Relaxed crystal structures

CaPd3Ge2 (C2/m), relaxed in r2SCAN:
{"group": "C2/m", "cell": {"a": 16.619, "b": 4.02, "c": 10.019, "beta": 107.41}, "sites": [["Ca", "2a", 0, 0, 0], ["Ca", "4i", 0.1583, 0, 0.7008], ["Pd", "2d", 0, 0.5, 0.5], ["Pd", "4i", 0.0393, 0, 0.3281], ["Pd", "4i", 0.2169, 0, 0.3939], ["Pd", "4i", 0.3206, 0, 0.0359], ["Pd", "4i", 0.3787, 0, 0.7991], ["Ge", "4i", 0.1964, 0, 0.1306], ["Ge", "4i", 0.3621, 0, 0.5454], ["Ge", "4i", 0.4603, 0, 0.2204]]}

Ca2Pd2Si (Fdd2), relaxed in r2SCAN:
{"group": "Fdd2", "cell": {"a": 9.925, "b": 15.089, "c": 5.599}, "sites": [["Ca", "16b", 0.0839, 0.2032, 0], ["Pd", "16b", 0.0922, 0.1276, 0.4968], ["Si", "8a", 0, 0, 0.2749]]}

NaCaPd2Si (C2), relaxed in r2SCAN:
{"group": "C2", "cell": {"a": 9.703, "b": 5.67, "c": 8.987, "beta": 123.55}, "sites": [["Ca", "4c", 0.8847, 0, 0.6062], ["Na", "4c", 0.2908, 0.2631, 0.9136], ["Pd", "4c", 0.9609, 0.4906, 0.7378], ["Pd", "4c", 0.2209, 0.7492, 0.7589], ["Si", "2a", 0, 0.3139, 0], ["Si", "2b", 0, 0.5494, 0.5]]}

SrCa4Pd2Sb (I4/mcm), no spin, relaxed in r2SCAN:
{"group": "I4/mcm", "cell": {"a": 7.995, "c": 14.356}, "sites": [["Sr", "4c", 0, 0, 0], ["Ca", "16l", 0.1663, 0.6663, 0.1387], ["Pd", "8h", 0.3792, 0.8792, 0], ["Sb", "4a", 0, 0, 0.25]]}

Sr4CaPd2Sb (I4/mcm), no spin, relaxed in r2SCAN:
{"group": "I4/mcm", "cell": {"a": 8.208, "c": 15.392}, "sites": [["Ca", "4c", 0, 0, 0], ["Sr", "16l", 0.1731, 0.6731, 0.1345], ["Pd", "8h", 0.3781, 0.8781, 0], ["Sb", "4a", 0, 0, 0.25]]}

Ca3HoPd4 (P4/mmm), relaxed in r2SCAN:
{"group": "P4/mmm", "cell": {"a": 3.489, "c": 14.084}, "sites": [["Ca", "1a", 0, 0, 0], ["Ca", "2g", 0, 0, 0.2493], ["Ho", "1b", 0, 0, 0.5], ["Pd", "2h", 0.5, 0.5, 0.1252], ["Pd", "2h", 0.5, 0.5, 0.3875]]}

Ca3HoPd4 (Im-3m), relaxed in r2SCAN:
{"group": "Im-3m", "cell": {"a": 6.964}, "sites": [["Ho", "2a", 0, 0, 0], ["Ca", "6b", 0, 0.5, 0.5], ["Pd", "8c", 0.25, 0.25, 0.25]]}

Ca2Pd2Si (Fdd2), relaxed in LDA:
{"group": "Fdd2", "cell": {"a": 9.681, "b": 14.872, "c": 5.494}, "sites": [["Ca", "16b", 0.0841, 0.2032, 0], ["Pd", "16b", 0.0909, 0.1273, 0.4961], ["Si", "8a", 0, 0, 0.2706]]}

NaCaPd2Si (C2), relaxed in LDA:
{"group": "C2", "cell": {"a": 9.522, "b": 5.567, "c": 8.85, "beta": 123.8}, "sites": [["Ca", "4c", 0.886, 0, 0.6068], ["Na", "4c", 0.2918, 0.2655, 0.9147], ["Pd", "4c", 0.96, 0.4934, 0.7378], ["Pd", "4c", 0.2191, 0.7508, 0.7559], ["Si", "2a", 0, 0.3133, 0], ["Si", "2b", 0, 0.5387, 0.5]]}
